Relaxed structures: Pm-3m SrTiO3(100) on Fm-3m LiF(100)

1 cell of SrTiO3(100) on 2 of LiF(100), with [001] along [001]; the film is strained by +1.7% and +1.7% in the plane and −0.7% along its normal. The learned potential PET-MAD placed the film on the substrate, for up to three pairs of terminations. DFT then relaxed up to 6 Å on each side of the interface, with the rest of the substrate held and the rest of the film rigid, and the same atoms of each slab alone.

The interface (18 F, 18 Li, 15 O, 5 Sr and 5 Ti atoms), relaxed in r2SCAN+rVV10:
61
Lattice="2.8046 2.8046 0 -2.8046 2.8046 0 0 0 50.4" pbc="T T F"
F -1.398 1.402 7.458
Li -2.803 2.803 7.54
Li 0.001 2.803 7.54
F -1.398 4.207 7.458
Li -1.398 1.404 9.474
F -2.802 2.804 9.485
F 0.003 2.804 9.485
Li -1.398 4.209 9.474
Li 0 0 11.474
F -1.402 1.402 11.474
F 1.402 1.402 11.474
Li 0 2.805 11.474
F 0 0 13.457
Li -1.402 1.402 13.457
Li 1.402 1.402 13.457
F 0 2.805 13.457
Li 0 0 15.44
F -1.402 1.402 15.44
F 1.402 1.402 15.44
Li 0 2.805 15.44
F 0 0 17.423
Li -1.402 1.402 17.423
Li 1.402 1.402 17.423
F 0 2.805 17.423
Li -0.001 0.001 19.415
F -1.403 1.403 19.41
F 1.402 1.404 19.412
Li -0.002 2.807 19.414
F 0 0.003 21.409
Li 1.401 1.407 21.358
F -0.002 2.807 21.41
Li 1.401 4.207 21.426
F 1.401 4.207 23.301
Li -2.79 2.81 23.462
Li -0.017 2.812 23.458
F 1.401 1.404 23.553
Ti 1.399 1.575 25.642
O 0.017 2.794 25.581
O 2.783 2.795 25.58
Sr -1.407 1.525 27.393
O -1.404 4.195 27.488
Ti 1.395 1.546 29.434
O 0.008 2.81 29.423
O 2.794 2.811 29.423
Sr -1.405 1.444 31.349
O 1.399 1.444 31.349
O -0.003 0.041 33.286
Ti 1.399 1.444 33.286
O -0.003 2.846 33.286
Sr -1.405 1.444 35.222
O 1.399 1.444 35.222
O -0.003 0.041 37.159
Ti 1.399 1.444 37.159
O -0.003 2.846 37.159
Sr -1.397 1.449 39.026
O 1.395 1.439 39.075
O -0.004 0.038 41.027
O -0.001 2.848 41.026
Ti 1.42 1.458 41.075
Sr -1.385 1.458 42.715
O 1.389 1.434 42.952

The strained slab of Pm-3m SrTiO3(100) alone (15 O, 5 Sr and 5 Ti atoms), relaxed in r2SCAN+rVV10:
25
Lattice="2.8046 2.8046 0 -2.8046 2.8046 0 0 0 30.72" pbc="T T F"
O 0.07 2.826 6.682
O -2.735 2.869 6.681
Ti 1.278 1.446 6.754
Sr 1.331 4.251 8.465
O -1.358 4.249 8.58
O 0.03 0.052 10.52
Ti 1.295 1.447 10.531
O 0.03 2.838 10.52
Sr -1.407 1.445 12.444
O 1.397 1.445 12.444
O -0.005 0.043 14.38
Ti 1.397 1.445 14.38
O -0.005 2.848 14.38
Sr -1.407 1.445 16.317
O 1.397 1.445 16.317
O -0.005 0.043 18.254
Ti 1.397 1.445 18.254
O -0.005 2.848 18.254
Sr -1.398 1.451 20.121
O 1.393 1.441 20.17
O -0.006 0.04 22.121
O -0.002 2.85 22.121
Ti 1.419 1.46 22.17
Sr -1.386 1.46 23.81
O 1.388 1.436 24.047

The interface (18 F, 18 Li, 15 O, 5 Sr and 5 Ti atoms), relaxed in r2SCAN+rVV10:
61
Lattice="2.8046 2.8046 0 -2.8046 2.8046 0 0 0 50.4" pbc="T T F"
F -1.398 1.402 7.324
F -1.398 4.207 7.324
Li -2.803 2.803 7.407
Li 0.001 2.803 7.407
Li -1.398 1.404 9.34
Li -1.398 4.209 9.34
F -2.802 2.804 9.351
F 0.003 2.804 9.351
Li 0 0 11.34
F -1.402 1.402 11.34
F 1.402 1.402 11.34
Li 0 2.805 11.34
F 0 0 13.323
Li -1.402 1.402 13.323
Li 1.402 1.402 13.323
F 0 2.805 13.323
Li 0 0 15.306
F -1.402 1.402 15.306
F 1.402 1.402 15.306
Li 0 2.805 15.306
F 0 0 17.289
Li -1.402 1.402 17.289
Li 1.402 1.402 17.289
F 0 2.805 17.289
Li -0.001 0.003 19.26
F 1.402 1.404 19.281
Li -0.004 2.805 19.292
F 1.401 4.208 19.281
F 0.001 0.005 21.257
Li 1.404 1.409 21.287
F -0.005 2.804 21.271
Li 1.393 4.206 21.291
Li 0.011 0.025 23.052
F 1.411 1.419 23.417
F 1.389 4.198 23.402
Li -0.035 2.778 23.799
O -0.071 2.741 25.738
Sr 2.615 2.64 25.934
Ti -0.175 2.659 27.623
O 1.281 1.29 27.663
O 1.296 4.114 27.663
O -0.101 2.713 29.602
Sr 2.667 2.688 29.65
O 1.286 1.3 31.525
Ti -0.116 2.703 31.525
O 1.286 4.105 31.525
O -0.116 2.703 33.462
Sr 2.689 2.703 33.462
O 1.286 1.3 35.399
Ti -0.116 2.703 35.399
O 1.286 4.105 35.399
O -0.116 2.703 37.336
Sr 2.689 2.703 37.336
Ti -0.224 2.702 39.244
O -1.474 4.095 39.259
O 1.333 4.11 39.26
O -0.067 2.7 41.195
Sr 2.617 2.708 41.307
Ti -0.233 2.706 43.02
O -1.443 4.083 43.101
O 1.36 4.124 43.105

The strained slab of Pm-3m SrTiO3(100) alone (15 O, 5 Sr and 5 Ti atoms), relaxed in r2SCAN+rVV10:
25
Lattice="2.8046 2.8046 0 -2.8046 2.8046 0 0 0 30.72" pbc="T T F"
O -0.135 2.716 6.668
Sr -0.101 5.497 6.905
O 1.275 1.313 8.598
Ti -0.1 2.686 8.551
O 1.278 4.113 8.598
O -0.127 2.712 10.543
Sr 2.693 2.697 10.598
O 1.283 1.3 12.464
Ti -0.119 2.702 12.464
O 1.283 4.105 12.464
O -0.119 2.702 14.401
Sr 2.686 2.702 14.401
O 1.283 1.3 16.338
Ti -0.119 2.702 16.338
O 1.283 4.105 16.338
O -0.119 2.702 18.275
Sr 2.686 2.702 18.275
Ti -0.227 2.702 20.183
O -1.478 4.095 20.198
O 1.33 4.11 20.199
O -0.07 2.7 22.134
Sr 2.614 2.708 22.246
Ti -0.236 2.705 23.959
O -1.446 4.083 24.04
O 1.357 4.124 24.044
